Relaxed structures: I4/mmm Sr3Ti2O7(001) on Fm-3m SrS(100)

5 cells of Sr3Ti2O7(001) on 4 of SrS(100), with [120] along [011]; the film is strained by −2.2% and −2.2% in the plane and +1.7% along its normal. The learned potential PET-MAD placed the film on the substrate, for up to three pairs of terminations. DFT then relaxed up to 6 Å on each side of the interface, with the rest of the substrate held and the rest of the film rigid, and the same atoms of each slab alone.

The interface (70 O, 24 S, 54 Sr and 20 Ti atoms), relaxed in r2SCAN+rVV10:
168
Lattice="8.5205 0 0 0 8.5205 0 0 0 50.4" pbc="T T F"
S 0.004 0.003 7.053
S 4.264 0.003 7.053
Sr 2.134 2.133 7.099
Sr 6.394 2.133 7.099
S 0.004 4.264 7.053
S 4.264 4.264 7.053
Sr 2.134 6.393 7.099
Sr 6.394 6.393 7.099
Sr 0.005 0.004 10.041
Sr 4.265 0.004 10.041
Sr 0.005 4.264 10.041
Sr 4.265 4.264 10.041
S 2.133 2.134 10.056
S 6.393 2.134 10.056
S 2.133 6.395 10.056
S 6.393 6.395 10.056
S 0 0 13.063
S 4.26 0 13.063
Sr 2.13 2.13 13.063
Sr 6.39 2.13 13.063
S 0 4.26 13.063
S 4.26 4.26 13.063
Sr 2.13 6.39 13.063
Sr 6.39 6.39 13.063
Sr 0 0 16.075
Sr 4.26 0 16.075
S 2.13 2.13 16.075
S 6.39 2.13 16.075
Sr 0 4.26 16.075
Sr 4.26 4.26 16.075
S 2.13 6.39 16.075
S 6.39 6.39 16.075
S 0.002 8.518 19.033
Sr 2.164 2.149 19.091
Sr 6.37 2.158 19.089
S 0.002 4.258 19.091
S 4.263 4.257 19.096
Sr 2.153 6.356 19.089
Sr 6.362 6.366 19.087
S 4.262 8.516 19.091
Sr 8.518 0.002 21.857
Sr 0.004 4.267 22.037
Sr 4.255 8.501 22.037
S 2.185 2.065 22.103
S 6.455 2.171 22.101
S 2.077 6.337 22.103
S 6.35 6.443 22.1
Sr 4.277 4.244 22.313
O 4.315 4.223 24.812
O 5.974 0.696 25.136
O 0.8 2.576 25.142
O 7.848 5.836 25.127
O 2.712 7.748 25.131
Sr 3.393 1.739 25.218
Sr 6.809 3.28 25.213
Sr 1.839 5.15 25.215
Sr 5.265 6.706 25.209
Sr 0.076 8.479 25.371
Ti 6.007 0.784 27.032
Ti 0.895 2.542 27.036
O 5.15 2.514 27.004
O 2.625 3.394 27.01
O 6.031 5.039 27.005
O 3.505 5.92 27.009
Ti 7.762 5.891 27.029
Ti 2.659 7.651 27.03
O 1.768 0.829 27.093
O 7.716 1.652 27.102
Ti 4.328 4.219 27.136
O 0.944 6.779 27.08
O 6.895 7.602 27.089
O 0.069 4.217 27.211
O 4.333 8.476 27.211
O 4.33 4.217 29.025
O 6.038 0.829 29.092
Sr 3.457 1.627 29.084
O 0.944 2.507 29.093
Sr 6.919 3.343 29.085
Sr 1.741 5.092 29.083
O 7.718 5.927 29.088
Sr 5.205 6.807 29.083
O 2.619 7.603 29.09
Sr 0.07 8.477 29.082
O 1.772 0.807 31.052
Ti 6.035 0.809 31.076
O 7.738 1.66 31.053
Ti 0.923 2.513 31.076
O 5.18 2.511 31.052
O 2.625 3.364 31.053
O 0.068 4.216 31.052
Ti 4.331 4.217 31.076
O 6.034 5.068 31.053
O 3.476 5.92 31.052
Ti 7.739 5.921 31.076
O 0.921 6.773 31.053
Ti 2.627 7.625 31.076
O 6.884 7.624 31.052
O 4.329 8.477 31.053
Sr 3.479 1.661 32.901
Sr 6.887 3.365 32.901
Sr 1.774 5.069 32.901
Sr 5.183 6.774 32.901
Sr 0.07 8.478 32.901
O 6.034 0.809 33.068
O 0.922 2.513 33.068
O 4.33 4.217 33.068
O 7.738 5.921 33.068
O 2.626 7.625 33.068
O 3.477 1.659 35.401
O 6.886 3.363 35.401
O 1.773 5.067 35.401
O 5.182 6.771 35.401
O 0.069 8.475 35.401
Sr 6.035 0.809 35.565
Sr 0.923 2.513 35.565
Sr 4.331 4.217 35.565
Sr 7.739 5.921 35.565
Sr 2.627 7.626 35.565
O 1.773 0.808 37.416
Ti 3.479 1.661 37.391
O 7.737 1.659 37.416
O 5.181 2.512 37.416
O 2.624 3.363 37.416
Ti 6.887 3.365 37.391
O 0.069 4.216 37.416
Ti 1.775 5.069 37.391
O 6.032 5.067 37.416
O 3.477 5.92 37.416
O 0.92 6.771 37.416
Ti 5.183 6.773 37.391
O 6.885 7.625 37.416
Ti 0.07 8.477 37.391
O 4.328 8.476 37.416
Sr 6.039 0.81 39.373
O 3.477 1.658 39.385
Sr 0.926 2.514 39.373
O 6.885 3.362 39.385
Sr 4.335 4.218 39.373
O 1.773 5.066 39.385
Sr 7.743 5.922 39.373
O 5.181 6.771 39.385
Sr 2.631 7.626 39.373
O 0.069 8.475 39.385
O 1.773 0.805 41.377
Ti 3.48 1.661 41.412
O 7.735 1.657 41.377
O 5.181 2.509 41.377
O 2.623 3.361 41.377
Ti 6.888 3.365 41.412
O 0.069 4.213 41.377
Ti 1.776 5.069 41.412
O 6.031 5.065 41.377
O 3.477 5.917 41.377
O 0.919 6.769 41.377
Ti 5.184 6.773 41.412
O 6.886 7.621 41.377
Ti 0.072 8.477 41.412
O 4.327 8.473 41.377
Sr 6.038 0.811 43.183
Sr 0.926 2.515 43.183
Sr 4.334 4.219 43.183
Sr 7.742 5.923 43.183
Sr 2.63 7.627 43.183
O 3.477 1.657 43.354
O 6.885 3.361 43.354
O 1.773 5.065 43.354
O 5.181 6.769 43.354
O 0.069 8.473 43.354

The strained slab of I4/mmm Sr3Ti2O7(001) alone (70 O, 30 Sr and 20 Ti atoms), relaxed in r2SCAN+rVV10:
120
Lattice="8.5205 0 0 0 8.5205 0 0 0 32" pbc="T T F"
O 6.035 0.807 6.875
O 0.923 2.511 6.875
O 4.332 4.216 6.875
O 7.739 5.919 6.875
O 2.627 7.624 6.875
Sr 3.479 1.662 7.049
Sr 6.888 3.367 7.05
Sr 1.775 5.07 7.05
Sr 5.183 6.773 7.05
Sr 0.071 8.479 7.05
Ti 6.035 0.81 8.819
Ti 0.923 2.514 8.82
Ti 4.331 4.218 8.82
Ti 7.74 5.922 8.82
Ti 2.627 7.626 8.82
O 1.774 0.807 8.857
O 7.74 1.659 8.856
O 5.183 2.511 8.857
O 2.628 3.363 8.857
O 0.07 4.215 8.857
O 6.036 5.067 8.857
O 3.479 5.92 8.857
O 0.924 6.771 8.856
O 6.887 7.624 8.856
O 4.332 8.475 8.857
O 6.035 0.808 10.844
O 0.923 2.512 10.844
O 4.331 4.216 10.844
O 7.739 5.92 10.844
O 2.627 7.624 10.844
Sr 3.481 1.661 10.857
Sr 6.889 3.366 10.856
Sr 1.776 5.07 10.857
Sr 5.185 6.774 10.857
Sr 0.072 8.478 10.857
O 1.773 0.807 12.818
Ti 6.036 0.809 12.842
O 7.739 1.66 12.819
Ti 0.924 2.513 12.842
O 5.181 2.511 12.818
O 2.627 3.364 12.819
O 0.069 4.216 12.818
Ti 4.332 4.217 12.842
O 6.035 5.068 12.819
O 3.477 5.92 12.818
Ti 7.74 5.921 12.842
O 0.923 6.773 12.819
Ti 2.628 7.625 12.842
O 6.886 7.624 12.818
O 4.331 8.477 12.819
Sr 3.48 1.661 14.668
Sr 6.888 3.365 14.668
Sr 1.776 5.069 14.668
Sr 5.184 6.774 14.668
Sr 0.072 8.478 14.668
O 6.035 0.809 14.834
O 0.923 2.513 14.834
O 4.331 4.217 14.834
O 7.739 5.921 14.834
O 2.627 7.625 14.834
O 3.479 1.659 17.167
O 6.887 3.363 17.167
O 1.775 5.067 17.167
O 5.183 6.771 17.167
O 0.071 8.475 17.167
Sr 6.036 0.809 17.331
Sr 0.924 2.513 17.331
Sr 4.332 4.217 17.331
Sr 7.74 5.921 17.331
Sr 2.628 7.626 17.331
O 1.774 0.808 19.182
Ti 3.48 1.661 19.157
O 7.738 1.659 19.182
O 5.183 2.512 19.182
O 2.626 3.363 19.182
Ti 6.888 3.365 19.157
O 0.07 4.216 19.182
Ti 1.776 5.069 19.157
O 6.034 5.067 19.182
O 3.479 5.92 19.182
O 0.921 6.771 19.182
Ti 5.184 6.773 19.157
O 6.887 7.625 19.182
Ti 0.072 8.477 19.157
O 4.33 8.476 19.182
Sr 6.04 0.81 21.139
Sr 0.928 2.514 21.139
Sr 4.336 4.218 21.139
Sr 7.744 5.922 21.139
Sr 2.632 7.626 21.139
O 3.478 1.658 21.151
O 6.886 3.362 21.151
O 1.774 5.066 21.151
O 5.182 6.771 21.151
O 0.07 8.475 21.151
O 1.775 0.805 23.143
O 7.737 1.657 23.143
O 5.183 2.509 23.143
O 2.625 3.361 23.143
O 0.071 4.213 23.143
O 6.033 5.065 23.143
O 3.479 5.917 23.143
O 0.92 6.769 23.143
O 6.887 7.621 23.143
O 4.329 8.473 23.143
Ti 3.481 1.661 23.178
Ti 6.889 3.365 23.178
Ti 1.777 5.069 23.178
Ti 5.185 6.773 23.178
Ti 0.073 8.477 23.178
Sr 6.039 0.811 24.949
Sr 0.927 2.515 24.949
Sr 4.335 4.219 24.949
Sr 7.743 5.923 24.949
Sr 2.631 7.627 24.949
O 3.478 1.657 25.12
O 6.886 3.361 25.12
O 1.774 5.065 25.12
O 5.182 6.769 25.12
O 0.07 8.473 25.12
